Relaxed surfaces of Sc3Al2GaZnO10 (P2/m)

Miller indices refer to the conventional cell with roughly a = 5.6 Å, b = 3.2 Å, c = 20.3 Å, beta = 95.5°. A slab's termination, or an adsorbate's site, needn't be the most stable one. Unless it was free, the lattice is the bulk crystal's, which may come from another functional.

A (001) slab (4 Al, 2 Ga, 20 O, 6 Sc and 2 Zn atoms), relaxed in r2SCAN:
34
Lattice="3.2343 0 0 0 5.6119 0 0 0 33.2166" pbc="T T F"
O 0 0.082 7.465
O 1.617 2.728 7.528
Ga 0 1.846 7.919
Zn 1.617 4.697 7.851
O 0 1.88 9.82
O 1.617 4.673 9.891
Sc 1.617 2.827 10.889
Sc 0 5.597 10.873
O 1.617 0.952 11.879
O 0 3.73 11.89
Al 1.617 0.937 13.736
O 0 5.609 13.735
O 1.617 2.808 13.751
Al 0 3.741 13.75
O 1.617 0.934 15.598
O 0 3.744 15.605
Sc 0 0 16.608
Sc 1.617 2.806 16.608
O 0 1.868 17.611
O 1.617 4.678 17.619
O 0 0.003 19.481
Al 0 1.871 19.466
O 1.617 2.804 19.466
Al 1.617 4.675 19.481
O 0 1.882 21.326
O 1.617 4.66 21.338
Sc 0 0.015 22.344
Sc 1.617 2.785 22.327
O 1.617 0.939 23.326
O 0 3.731 23.396
Ga 0 3.766 25.298
Zn 1.617 0.915 25.366
O 1.617 2.883 25.689
O 0 5.53 25.751

A (111) slab (16 Al, 8 Ga, 80 O, 24 Sc and 8 Zn atoms), relaxed in r2SCAN:
136
Lattice="6.4772 0 0 -0.1193 20.4664 0 0 0 26.8113" pbc="T T F"
O 1.421 16.153 7.544
O 4.841 16.178 7.516
O 3.025 11.398 7.66
O -0.042 12.544 7.673
Zn 4.687 11.989 8.156
Sc 6.361 14.737 8.207
Al 1.507 17.801 8.165
Al 4.748 17.812 8.167
O 1.603 19.556 8.151
O 4.655 19.571 8.18
Ga 1.561 12.048 8.408
Sc 3.155 15.292 8.414
O 4.584 13.884 8.936
O 1.699 13.864 9.008
O 3.129 17.471 8.96
O 6.363 17.808 9.016
Sc 3.255 0.2 9.331
Sc -0.094 20.094 9.289
O 1.521 6.738 9.602
O 4.962 6.977 9.628
O 3.256 2.442 9.847
O 0.026 3.173 10.003
Zn 1.498 8.605 10.017
O 1.447 10.915 10.045
O 4.807 10.704 10.108
O 1.446 0.798 10.244
Ga 4.863 8.73 10.159
O 6.335 15.48 10.248
Sc 0.049 5.438 10.301
O 5.04 0.754 10.359
Sc 3.257 6.077 10.465
O 3.177 15.535 10.468
Al 1.645 2.693 10.62
Al 4.871 2.682 10.599
Al 6.375 17.259 10.771
Al 3.109 17.359 10.796
O 4.649 4.581 10.924
O 3.06 19.209 10.899
O 3.206 8.527 10.989
Sc 4.729 14.233 10.955
Sc 1.522 14.38 11.026
O 1.829 4.549 11.127
O -0.045 8.985 11.111
Zn 3.132 11.256 11.111
O -0.017 19.088 11.089
Ga 6.388 11.089 11.152
O 6.374 12.996 11.508
O 1.503 17.034 11.602
O 4.746 17.248 11.625
O 3.103 13.124 11.716
Sc 4.754 19.84 12.023
Sc 1.481 20.216 12.059
O 6.422 6.164 12.259
O 1.619 2.139 12.468
O 4.869 2.501 12.525
O 3.342 6.392 12.519
Zn 6.4 8.035 12.82
Ga 3.214 8.299 12.869
Sc 4.849 4.91 12.985
O 3.18 10.369 12.956
O 6.38 10.781 13.029
O 4.853 14.953 12.982
O 3.345 0.341 13.057
Sc 1.637 5.257 13.088
O 1.401 14.929 13.055
O 6.387 0.288 13.171
Al 0.004 2.135 13.379
Al 3.244 2.158 13.375
Al 4.746 16.747 13.436
Al 1.508 16.77 13.432
O 1.603 18.616 13.64
Sc 6.353 13.647 13.723
O 0.112 3.976 13.756
O 3.137 3.952 13.83
O 1.61 8.123 13.782
Sc 3.141 13.995 13.826
O 4.645 18.564 13.754
O 4.81 8.536 13.855
Ga 4.776 10.606 13.942
Zn 1.59 10.87 13.991
O 4.648 12.513 14.292
O 3.121 16.404 14.286
O 6.371 16.765 14.343
O 1.568 12.741 14.552
Sc -0.088 19.155 14.753
Sc 3.117 19.531 14.789
O 4.887 5.781 15.095
O 3.244 1.656 15.187
O 0.01 1.871 15.209
O 1.616 5.909 15.303
Zn 4.858 7.649 15.701
Ga 1.602 7.815 15.659
O 1.558 9.92 15.701
O 6.161 14.356 15.684
O 1.411 20.283 15.722
Sc -0.009 4.525 15.786
O 4.784 10.378 15.822
Sc 3.261 4.672 15.856
O 3.341 14.324 15.888
O 4.811 20.162 15.912
Al 4.881 1.545 16.015
Al 1.615 1.646 16.04
Al 3.119 16.223 16.212
Al 6.345 16.212 16.192
O 4.813 3.37 16.343
Sc 4.733 12.827 16.347
Sc 1.464 13.467 16.511
O 2.95 18.151 16.452
O 1.655 3.425 16.564
O 0.066 18.107 16.568
O 3.183 8.201 16.704
Ga 3.127 10.175 16.652
O 0.066 7.99 16.766
Zn 0.015 10.3 16.794
O 1.486 15.732 16.809
O 4.734 16.462 16.965
O 3.028 11.927 17.183
O -0.009 12.167 17.209
Sc 4.735 18.705 17.48
Sc 1.488 19.277 17.522
O 1.627 1.097 17.795
O 6.291 5.04 17.804
O 4.861 1.433 17.852
O 3.406 5.021 17.875
Sc 4.835 3.612 18.398
Ga 6.429 6.857 18.403
Al 0.005 1.104 18.647
Al 3.242 1.093 18.644
Sc 1.629 4.168 18.605
O 3.216 19.8 18.631
Zn 3.303 6.915 18.655
O 6.268 19.816 18.66
O 1.555 6.361 19.138
O 4.965 7.507 19.152
O 3.149 2.726 19.295
O 0.092 2.751 19.267

A (20-1) slab (16 Al, 8 Ga, 80 O, 24 Sc and 8 Zn atoms), relaxed in r2SCAN with the first 56 atoms held:
136
Lattice="3.2343 0 0 0 40.2525 0 0 0 25.6839" pbc="T T F"
O 0 26.754 10.733
O 1.617 6.471 10.813
Zn 1.617 8.437 10.907
Ga 0 28.702 10.869
O 0 30.88 11.008
O 1.617 11 11.091
Sc 1.617 14.094 11.207
Sc 0 34.406 11.224
O 1.617 17.096 11.323
O 0 37.108 11.335
Sc 1.617 19.902 11.44
Sc 0 40.028 11.44
O 0 2.696 11.546
O 1.617 22.708 11.557
Sc 0 5.398 11.656
Sc 1.617 25.71 11.673
O 1.617 28.804 11.789
O 0 8.924 11.872
Ga 0 11.102 12.011
Zn 1.617 31.367 11.973
O 0 13.05 12.147
O 1.617 33.333 12.067
O 1.617 0.758 12.398
O 0 20.858 12.431
Al 1.617 2.603 12.501
Al 0 22.726 12.474
O 0 24.589 12.503
O 1.617 4.444 12.627
O 1.617 15.122 13.057
Al 1.617 16.963 13.183
O 0 35.229 13.181
Al 0 37.092 13.21
O 1.617 18.808 13.286
O 0 38.96 13.253
O 0 6.515 13.536
O 1.617 26.485 13.617
Ga 0 8.464 13.673
Zn 1.617 28.451 13.711
O 0 10.642 13.812
O 1.617 31.014 13.895
Sc 0 14.168 14.028
Sc 1.617 34.109 14.011
O 0 16.869 14.138
O 1.617 37.11 14.127
Sc 0 19.79 14.244
Sc 1.617 39.916 14.244
O 0 22.71 14.349
O 1.617 2.47 14.361
Sc 1.617 5.471 14.476
Sc 0 25.412 14.46
O 1.617 8.566 14.593
O 0 28.938 14.676
Zn 1.617 11.129 14.777
Ga 0 31.116 14.815
O 1.617 13.095 14.871
O 0 33.064 14.951
O 1.617 15.552 7.39
O 0 35.664 7.447
O 1.617 18.993 7.676
O 0 39.16 7.677
O 0 6.833 7.859
Al 1.617 17.26 7.873
Al 0 37.407 7.876
O 1.617 26.633 7.981
Ga 0 8.706 8.201
O 0 10.573 8.155
Zn 1.617 28.514 8.247
O 1.617 31.251 8.34
Sc 0 14.654 8.416
Sc 1.617 34.697 8.418
O 0 17.041 8.7
Sc 0 20.082 8.669
O 1.617 37.255 8.68
Sc 1.617 40.241 8.674
O 1.617 2.515 8.839
Sc 1.617 5.925 8.858
O 0 22.761 8.879
Sc 0 25.727 8.885
O 1.617 8.527 9.039
Zn 1.617 11.345 8.975
O 0 29.064 9.045
O 1.617 13.384 9.087
Ga 0 31.47 9.15
O 0 33.503 9.217
Al 0 2.73 9.58
O 0 4.655 9.596
O 1.617 20.893 9.608
O 0 0.765 9.657
Al 1.617 22.841 9.663
O 1.617 24.707 9.811
O 1.617 35.395 10.324
O 0 15.213 10.408
O 0 18.947 10.436
Al 0 17.104 10.511
Al 1.617 37.238 10.491
O 1.617 39.06 10.486
O 0 0.619 15.248
Al 0 2.462 15.172
O 1.617 20.759 15.198
Al 1.617 22.58 15.193
O 0 4.353 15.276
O 1.617 24.424 15.359
O 1.617 35.111 15.873
O 0 18.8 16.027
Al 1.617 36.978 16.021
O 0 14.911 16.088
Al 0 16.835 16.104
O 1.617 38.925 16.076
O 0 26.315 16.467
Ga 0 28.348 16.534
O 1.617 6.181 16.597
O 1.617 11.038 16.645
O 0 30.755 16.639
Zn 1.617 8.221 16.709
Sc 1.617 13.64 16.826
O 1.617 17.05 16.845
Sc 0 34.092 16.799
O 0 37.057 16.805
O 0 2.524 16.984
Sc 1.617 19.577 17.01
O 1.617 22.564 17.004
Sc 0 39.737 17.015
Sc 0 4.912 17.268
Sc 1.617 25.121 17.265
O 1.617 28.568 17.344
Zn 1.617 31.304 17.436
O 0 8.993 17.529
Ga 0 10.86 17.483
O 1.617 33.185 17.703
Al 1.617 2.306 17.811
O 0 12.732 17.825
Al 0 22.411 17.808
O 1.617 0.573 18.008
O 0 20.658 18.007
O 0 24.154 18.237
O 1.617 4.013 18.293

A (110) slab (16 Al, 8 Ga, 80 O, 24 Sc and 8 Zn atoms), relaxed in r2SCAN with the first 56 atoms held:
136
Lattice="6.4772 0 0 -1.7343 20.135 0 0 0 25.6918" pbc="T T F"
O -0.033 6.565 10.824
O 3.281 6.716 10.875
Zn -0.046 8.531 10.914
Ga 3.23 8.667 10.942
O 3.185 10.847 11.025
O -0.117 11.098 11.001
Sc -0.11 14.191 11.158
Sc 3.12 14.377 11.163
O 3.118 17.077 11.296
O -0.107 17.191 11.31
Sc -0.111 19.996 11.447
Sc 3.128 19.996 11.447
O 1.619 2.666 11.584
O 4.872 2.779 11.597
Sc 4.87 5.48 11.73
Sc 1.623 5.666 11.735
O 1.63 8.759 11.892
O 4.805 9.01 11.868
Ga 4.76 11.189 11.951
Zn 1.559 11.326 11.979
O 4.709 13.141 12.018
O 1.545 13.292 12.069
O -0.008 0.808 12.421
O 3.259 0.832 12.439
Al 0.019 2.674 12.529
Al 3.234 2.678 12.516
O 0.058 4.533 12.644
O 3.189 4.522 12.582
O -0.16 15.184 13.048
O 3.186 15.195 13.11
Al -0.121 17.044 13.163
Al 3.141 17.039 13.176
O -0.094 18.909 13.271
O 3.116 18.886 13.253
O 4.829 6.426 13.623
O 1.666 6.577 13.673
Zn 4.816 8.392 13.713
Ga 1.615 8.528 13.741
O 1.57 10.708 13.824
O 4.745 10.959 13.799
Sc 4.752 14.052 13.957
Sc 1.505 14.237 13.962
O 1.503 16.938 14.095
O 4.756 17.052 14.108
Sc 1.513 19.857 14.245
Sc 4.751 19.857 14.245
O 0.004 2.527 14.382
O 3.257 2.64 14.396
Sc 3.255 5.341 14.529
Sc 0.008 5.527 14.534
O 0.015 8.62 14.691
O 3.19 8.87 14.667
Ga 3.145 11.05 14.749
Zn -0.056 11.187 14.778
O 3.094 13.002 14.817
O -0.07 13.153 14.868
O -0.15 15.657 7.425
O 3.169 15.666 7.417
O -0.033 19.121 7.638
O 3.047 19.128 7.641
Al -0.087 17.385 7.847
Al 3.105 17.39 7.846
O 1.496 6.775 8.047
O 4.938 6.945 8.017
Zn 1.524 8.748 8.146
O 4.786 10.767 8.166
O 1.52 10.869 8.169
Ga 4.848 8.792 8.288
Sc 4.754 14.588 8.354
Sc 1.513 14.738 8.38
Sc 3.242 0.274 8.684
O 1.511 17.146 8.672
O 4.747 17.4 8.668
Sc 4.745 19.838 8.688
O 3.235 2.488 8.941
Sc 0.033 5.592 8.941
Sc 3.226 6.146 8.942
O 0.014 3.164 8.96
Ga -0.065 11.231 9.046
Zn 3.137 11.456 9.013
O -0.116 13.351 9.04
O 3.211 8.655 9.113
O -0.064 9.106 9.144
O 3.121 13.511 9.101
O 1.464 0.867 9.587
O 5.023 0.896 9.597
Al 1.621 2.863 9.69
Al 4.865 2.869 9.657
O 4.677 4.751 9.721
O 1.786 4.755 9.824
O 1.452 15.331 10.327
O 4.8 15.345 10.258
O 1.522 19.084 10.425
Al 1.496 17.231 10.474
Al 4.756 17.179 10.484
O 4.728 18.991 10.572
O 1.647 0.726 15.12
Al 1.619 2.538 15.208
Al 4.879 2.487 15.217
O 4.853 0.634 15.267
O 1.575 4.373 15.434
O 4.923 4.387 15.365
O 4.589 14.963 15.868
O 1.698 14.966 15.971
Al 1.51 16.849 16.034
Al 4.753 16.854 16.002
O 1.352 18.822 16.094
O -1.567 18.85 16.105
O -0.039 10.612 16.548
O 3.253 6.206 16.591
Ga -0.037 8.487 16.646
O 3.164 11.062 16.579
O 0.014 6.367 16.652
Zn 3.238 8.262 16.678
Sc 3.149 13.572 16.75
O -0.117 16.553 16.732
Sc -0.136 14.126 16.751
O 3.139 17.23 16.75
O 1.628 2.318 17.024
O 4.864 2.572 17.02
Sc 3.132 19.444 17.008
Sc -0.105 20.015 17.004
Sc 4.862 4.979 17.312
Sc 1.62 5.13 17.338
Ga 1.526 10.925 17.404
O 4.855 8.849 17.523
O 1.589 8.95 17.526
Zn 4.851 10.969 17.546
O 4.879 12.943 17.645
O 1.436 12.772 17.675
Al -0.015 2.333 17.845
Al 3.27 2.327 17.846
O 3.328 0.589 18.051
O 6.408 0.597 18.054
O 0.048 4.06 18.266
O 3.205 4.052 18.274

A (11-1) slab (16 Al, 8 Ga, 80 O, 24 Sc and 8 Zn atoms), relaxed in r2SCAN with the first 60 atoms held:
136
Lattice="6.4772 0 0 3.1278 20.1908 0 0 0 26.7316" pbc="T T F"
O 4.805 9.369 11.12
O 3.116 19.342 11.122
O 6.383 19.368 11.137
O 1.63 9.124 11.178
Al 3.141 17.502 11.302
Al 6.356 17.505 11.288
O 6.317 15.648 11.432
Sc 4.87 5.855 11.472
Sc 1.623 6.039 11.451
O 3.186 15.667 11.492
O 1.619 3.047 11.717
O 4.872 3.161 11.715
Sc 1.624 0.25 11.97
Sc 4.862 0.25 11.97
O 7.98 17.53 12.226
O 4.756 17.644 12.223
O 3.189 5.024 12.448
O 6.535 5.044 12.509
Sc 4.752 14.652 12.489
Sc 7.982 14.837 12.468
Al 3.234 3.189 12.639
Al 6.496 3.186 12.653
O 3.259 1.35 12.818
O 6.469 1.323 12.804
O 8.047 11.322 12.821
O 4.745 11.567 12.762
Zn 4.816 9.013 13.032
Ga 1.615 9.152 13.041
O 4.829 7.053 13.216
O 1.666 7.21 13.245
O 3.094 13.732 13.487
O 6.408 13.888 13.516
Ga 3.145 11.789 13.69
Zn 6.421 11.928 13.7
O 3.19 9.619 13.911
O 4.768 19.618 13.928
O 7.978 19.592 13.913
O 6.492 9.374 13.969
Al 4.741 17.756 14.079
Al 8.003 17.753 14.093
Sc 6.485 6.289 14.242
O 4.702 15.898 14.223
Sc 3.255 6.105 14.263
O 8.048 15.917 14.283
O 6.482 3.297 14.508
O 3.257 3.412 14.506
Sc 3.247 0.5 14.761
Sc 6.486 0.5 14.761
O 6.365 17.78 15.017
O 3.141 17.894 15.014
O 1.574 5.274 15.239
O 4.92 5.294 15.3
Sc 3.137 14.902 15.281
Sc 6.367 15.087 15.259
Al 1.619 3.439 15.43
Al 4.881 3.436 15.444
O 1.644 1.6 15.609
O 4.854 1.574 15.595
O 6.432 11.572 15.612
O 3.13 11.818 15.553
O 1.551 6.237 7.655
O 4.922 6.376 7.655
Zn 1.542 8.068 7.85
Ga 4.94 8.105 7.982
O 6.439 9.042 8.182
O 3.292 8.811 8.345
O 4.807 19.038 8.278
O 7.931 19.048 8.28
O 4.74 15.574 8.506
O 8.002 15.584 8.491
Al 4.779 17.334 8.68
Al 7.961 17.342 8.678
Sc 6.513 5.288 8.786
Sc 3.213 5.765 8.763
O 3.239 2.431 9.091
O 6.496 3.078 9.066
Sc 3.244 0.217 9.178
Sc 3.132 19.939 9.201
O 6.372 17.264 9.531
O 3.131 17.375 9.507
Sc 3.132 14.768 9.642
Sc 6.376 14.752 9.617
O 4.669 4.689 9.678
Al 1.635 2.865 9.85
Al 4.858 2.872 9.823
O 1.808 4.709 9.782
O 1.482 0.963 9.988
O 5.009 0.989 9.997
O 3.182 11.151 10.068
O 6.363 11.408 10.068
Ga 3.216 9.188 10.236
Zn 6.485 9.438 10.15
O 6.45 6.631 10.329
O 3.274 6.969 10.407
O 4.71 13.656 10.533
O 8.015 13.808 10.543
Ga 4.755 11.691 10.854
Zn 8.041 11.829 10.862
Zn 3.196 9.113 15.869
Ga 6.482 9.25 15.878
O 3.222 7.133 16.189
O 6.527 7.286 16.198
O 7.963 13.973 16.324
O 4.787 14.31 16.403
Ga 8.021 11.753 16.496
Zn 4.752 11.503 16.581
O 4.874 9.533 16.664
O 1.578 9.79 16.663
O 3.278 19.979 16.744
O 6.228 19.952 16.735
O 2.952 16.232 16.949
Al 3.125 18.076 16.882
Al 6.379 18.07 16.909
Sc 1.628 6.173 17.09
Sc 4.861 6.19 17.115
O 6.568 16.252 17.054
O 1.629 3.566 17.224
O 4.865 3.678 17.201
Sc 1.628 1.003 17.531
Sc 4.865 0.533 17.554
O 7.998 18.51 17.64
O 4.741 17.863 17.666
Sc 4.724 15.653 17.946
Sc 8.024 15.177 17.969
Al 3.276 3.6 18.053
Al 6.458 3.608 18.051
O 3.235 5.357 18.241
O 6.497 5.368 18.225
O 7.945 12.13 18.387
O 3.306 1.893 18.452
O 6.43 1.903 18.454
O 4.798 11.899 18.55
Ga 6.297 12.836 18.75
Zn 3.218 12.873 18.882
O 6.315 14.565 19.077
O 3.209 14.705 19.077

A (210) slab (20 Al, 10 Ga, 100 O, 30 Sc and 10 Zn atoms), relaxed in r2SCAN with the first 63 atoms held:
170
Lattice="8.5637 0 0 -1.3118 20.167 0 0 0 25.8206" pbc="T T F"
Ga 2.366 11.473 10.982
O 2.327 13.424 11.085
O 4.195 17.446 11.071
Sc 5.503 0.079 11.278
O 5.5 2.88 11.485
O 7.368 6.902 11.471
Ga 7.329 8.853 11.573
O 3.658 1.046 11.693
Sc 5.503 5.875 11.713
O 7.295 11.031 11.698
O 0.564 15.491 11.677
Al 0.53 17.334 11.776
Al 3.679 2.907 11.856
Sc 7.246 14.557 11.906
O 0.511 19.178 11.893
O 3.709 4.762 12.03
O 5.508 8.963 11.951
Zn 5.455 11.529 12.082
O 7.245 17.253 12.107
O 5.444 13.492 12.218
Sc 0 0 12.335
O 1.808 6.675 12.451
O 0.007 2.914 12.562
Zn 1.797 8.638 12.587
O 3.543 15.405 12.639
O 1.744 11.204 12.718
O 6.74 0.989 12.776
Sc 0.006 5.61 12.763
Al 3.573 17.26 12.813
Al 6.721 2.833 12.893
O 6.688 4.676 12.992
O -0.043 9.136 12.972
Sc 1.749 14.292 12.956
O 3.594 19.121 12.977
Ga -0.077 11.314 13.096
O -0.116 13.265 13.198
O 1.752 17.287 13.184
Sc 1.749 20.088 13.391
O 3.057 2.721 13.598
O 4.924 6.743 13.584
Ga 4.886 8.694 13.687
O 1.215 0.887 13.806
Sc 3.06 5.716 13.827
O 4.852 10.872 13.811
O 6.685 15.332 13.791
Al 6.651 17.175 13.89
Al 1.236 2.748 13.97
Sc 4.803 14.398 14.02
O 6.632 19.019 14.007
O 1.265 4.604 14.144
O 3.065 8.804 14.065
Zn 3.011 11.37 14.196
O 4.801 17.095 14.221
O 3.001 13.333 14.332
Sc 4.809 20.008 14.448
O 7.928 6.516 14.565
O 6.128 2.755 14.676
Zn 7.918 8.479 14.701
O -0.699 11.045 14.832
O 1.1 15.246 14.753
O 4.297 0.83 14.89
Sc 6.126 5.451 14.877
Al 1.13 17.101 14.927
O 5.232 15.941 7.353
O 3.761 12.193 7.456
O 5.498 19.476 7.656
Sc 3.735 14.428 7.79
Al 5.214 17.688 7.783
O 1.767 13.914 7.968
Zn 1.993 12.06 8.065
O 3.496 17.96 8.056
O 6.504 6.988 8.25
Sc 3.573 20.14 8.246
O -0.136 15.99 8.311
Zn 6.361 8.967 8.432
O 3.271 1.355 8.464
O 5.062 3.45 8.506
O 6.616 11.001 8.499
O 4.477 9.428 8.623
O 3.011 4.852 8.674
Sc 5.016 5.619 8.662
Ga 4.803 11.313 8.695
Al 3.36 3.101 8.831
Sc 6.592 15.133 8.791
O -0.183 19.399 8.78
Al -0.227 17.657 8.855
O 5.074 13.752 9.046
O 6.513 17.438 9.075
Sc 7.938 0.389 9.17
O 7.946 2.717 9.428
O 1.317 7.197 9.371
O 1.17 11.001 9.438
O 5.99 1.105 9.518
O 3.086 15.63 9.467
Sc 7.931 6.407 9.608
Ga 1.18 9.017 9.644
Sc 1.094 14.874 9.602
Al 2.946 17.465 9.685
Al 6.241 3.04 9.752
O 7.903 8.841 9.819
Zn 7.723 11.819 9.8
O -0.695 13.756 9.948
O 2.856 19.338 9.944
O 6.367 4.947 10.005
Sc 2.418 0.281 10.139
O 1.133 17.355 10.052
O 4.288 6.731 10.254
Sc 2.405 5.744 10.442
Zn 4.246 8.723 10.368
O 2.473 3.013 10.469
O 4.187 11.502 10.536
O 0.665 1.12 10.725
Al 0.587 2.998 10.726
O 5.963 15.607 10.671
O 0.541 4.863 10.764
Sc 4.206 14.36 10.829
Al 5.968 17.45 10.808
O 6.046 19.319 10.817
O 2.456 9.354 10.931
Al 4.316 2.667 14.912
O 4.228 4.493 15.126
O 6.045 8.988 15.174
Ga 6.064 11.145 15.187
O 6.068 13.127 15.24
Sc -0.671 14.34 15.184
O 1.157 18.978 15.219
O -0.717 17.041 15.282
O 0.612 2.494 15.648
Sc -0.654 19.904 15.66
O 2.55 6.58 15.874
Ga 2.493 8.553 15.899
O 2.277 10.732 15.875
O 7.293 0.639 16.031
Al 7.393 2.516 16.033
Sc 0.675 5.479 16.007
O 4.338 15.092 15.971
Al 4.078 16.991 15.985
O 3.98 18.9 16.048
O 7.48 4.389 16.064
Zn 0.608 11.567 16.104
Sc 2.353 14.358 16.122
O 2.356 16.699 16.207
O 0.627 8.581 16.29
O 0.609 13.357 16.488
Sc 2.361 20.128 16.585
O 3.775 2.471 16.67
O 5.529 6.08 16.836
Al 1.932 2.499 16.875
O 5.479 11.208 16.943
Al 6.944 16.936 16.884
Sc 3.726 5.098 17.009
Sc 5.412 13.747 16.995
O 6.969 15.151 17.002
O 1.861 0.766 17.117
Ga 3.628 11.122 17.107
O 1.856 4.204 17.244
Zn 5.528 8.937 17.154
O 3.621 9.173 17.297
O 5.25 17.25 17.306
O 7.265 18.682 17.252
O 3.502 12.95 17.416
Sc 5.329 19.39 17.45
O 6.792 2.691 17.695
Ga -0.387 7.911 17.661
O -0.203 6.145 17.845
Sc 6.698 4.861 17.869
Al 5.091 2.352 17.977
O 5.056 0.567 18.097
O 6.907 8.826 18.394
O 4.809 4.047 18.49

A (21-1) slab (20 Al, 10 Ga, 100 O, 30 Sc and 10 Zn atoms), relaxed in r2SCAN with the first 65 atoms held:
170
Lattice="8.5637 0 0 -3.7549 20.1194 0 0 0 25.7175" pbc="T T F"
Zn 3.011 11.502 10.881
O 3.065 8.937 11.021
O 1.1 15.415 11.028
Al 1.13 17.279 11.006
O 1.15 19.147 10.973
Sc 3.06 5.842 11.108
O 3.057 2.839 11.196
Sc 3.06 0.032 11.284
O -0.691 17.344 11.373
O 1.265 4.768 11.54
O -0.699 11.246 11.548
Sc -0.694 14.342 11.46
O 1.215 1.036 11.595
Al 1.236 2.905 11.562
Zn -0.646 8.681 11.687
O -0.635 6.714 11.758
O 6.005 13.346 11.809
Ga 6.043 11.396 11.912
O 6.077 9.217 12.017
O 4.189 19.154 12.008
Al 4.208 17.307 12.086
Sc 6.126 5.688 12.18
O 4.242 15.464 12.181
Sc 6.121 0.064 12.343
O 6.128 2.985 12.264
O 2.358 17.262 12.423
O 4.244 4.783 12.506
Sc 2.36 14.559 12.507
Al 4.278 2.94 12.601
O 4.297 1.094 12.679
O 2.409 11.031 12.67
Ga 2.443 8.852 12.775
O 2.481 6.901 12.878
O 0.558 13.533 12.929
Zn 0.568 11.566 13
O 0.622 9.001 13.139
O -1.343 15.479 13.147
Al -1.313 17.343 13.125
O -1.293 19.211 13.092
Sc 0.617 5.906 13.227
O 0.614 2.903 13.314
Sc 0.617 0.096 13.403
O -3.134 17.408 13.491
Sc 5.426 14.406 13.579
O 7.336 1.1 13.714
Al 7.356 2.969 13.681
O 7.386 4.832 13.659
O 5.421 11.31 13.666
Zn 5.475 8.745 13.806
O 5.485 6.778 13.877
O 3.562 13.41 13.928
Ga 3.6 11.46 14.03
O 3.634 9.281 14.136
O 1.746 19.218 14.127
Al 1.765 17.371 14.204
Sc 3.683 5.752 14.299
O 1.799 15.528 14.299
O 3.685 3.049 14.382
Sc 3.678 0.128 14.462
O -0.085 17.326 14.542
O 1.801 4.847 14.625
Sc -0.083 14.623 14.625
Al 1.835 3.004 14.72
O 1.854 1.158 14.797
O -0.034 11.095 14.788
O 4.253 6.209 7.452
Zn 3.767 7.973 7.488
O 2.577 9.253 7.52
O 0.46 18.97 7.733
O 0.573 15.444 7.761
Sc 2.612 5.148 8.129
Al 0.374 17.212 8.051
O 2.614 3.014 8.226
O 0.563 4.481 8.202
Sc -1.299 19.94 8.231
O 0.784 1.019 8.321
Sc -1.282 14.685 8.428
O -1.364 17.038 8.353
O -1.293 10.693 8.464
Al 0.884 2.788 8.557
O 5.646 13.522 8.595
O -1.143 6.922 8.654
Ga -1.305 8.774 8.786
Zn 5.689 11.673 8.836
O 3.504 19.038 8.848
O 5.397 8.574 8.896
O 3.554 15.541 8.869
Sc 5.552 6.082 9.045
Al 3.475 17.296 9.14
Sc 5.522 0.089 9.193
O 5.526 2.425 9.178
Zn 1.953 9.269 9.259
Sc 1.764 14.563 9.285
O 1.67 17.205 9.326
O 3.582 0.873 9.447
Al 3.83 2.824 9.494
O 1.943 6.443 9.498
O 1.733 11.285 9.499
O 3.975 4.679 9.573
O -0.125 13.423 9.576
Sc 0.038 5.709 9.832
Ga -0.036 11.325 9.752
O -1.968 19.094 9.893
O 0.086 9.125 9.955
Al -1.956 17.251 10.026
Sc 8.537 0.102 10.128
O 0.025 2.787 10.186
O -1.918 15.416 10.176
O 6.714 4.732 10.271
Sc 4.755 14.481 10.27
Al 6.728 2.888 10.432
O 4.802 17.235 10.372
O 4.888 11 10.483
O 6.782 0.972 10.617
Ga 4.849 8.81 10.652
O 2.987 13.545 10.7
O 4.939 6.855 10.862
Ga 0.049 8.919 14.934
O 0.084 6.935 15.143
Zn -1.853 11.629 15.104
O -1.892 13.608 15.136
O 4.668 15.499 15.224
O 6.754 8.998 15.283
Al 4.812 17.386 15.264
O 4.886 19.303 15.346
O 6.702 2.94 15.367
Sc 6.755 6.021 15.396
O 5.005 4.893 15.643
O 2.974 17.537 15.578
Sc 6.779 0.041 15.674
Sc 3.052 14.302 15.744
Al 4.941 2.973 15.768
O 2.953 11.575 15.762
O 4.858 1.083 15.962
Zn 2.975 8.749 16.018
O 1.105 13.518 15.999
O 3.028 6.725 16.163
Ga 1.18 11.351 16.234
O -0.91 19.313 16.193
O 1.187 9.395 16.306
Al -0.801 17.417 16.296
O 1.3 3.043 16.44
Sc 1.217 5.616 16.436
O -0.548 15.57 16.438
O -2.535 17.101 16.549
Sc 1.224 0.486 16.578
Al 7.991 3.051 16.605
Sc -2.565 14.828 16.713
O -0.638 4.797 16.812
Ga 5.821 8.865 16.864
O 7.972 1.34 16.982
O 5.816 7.037 17.142
O 6.387 10.997 17.122
Zn 4.389 11.581 17.114
O 4.459 13.51 17.077
Al 2.111 17.459 17.189
Sc 4.26 5.606 17.338
O 4.227 9.579 17.269
O 4.366 3.35 17.411
O 2.231 15.703 17.489
O 2.392 19.239 17.45
Sc 0.456 19.962 17.516
Sc 0.614 14.494 17.629
O 0.403 17.782 17.568
Al 2.668 3.048 17.722
O 2.62 1.28 18.007
O 2.392 4.813 18.005
O 0.67 11.898 17.963
Ga -1.096 12.131 17.981
O -1.336 13.867 18.278
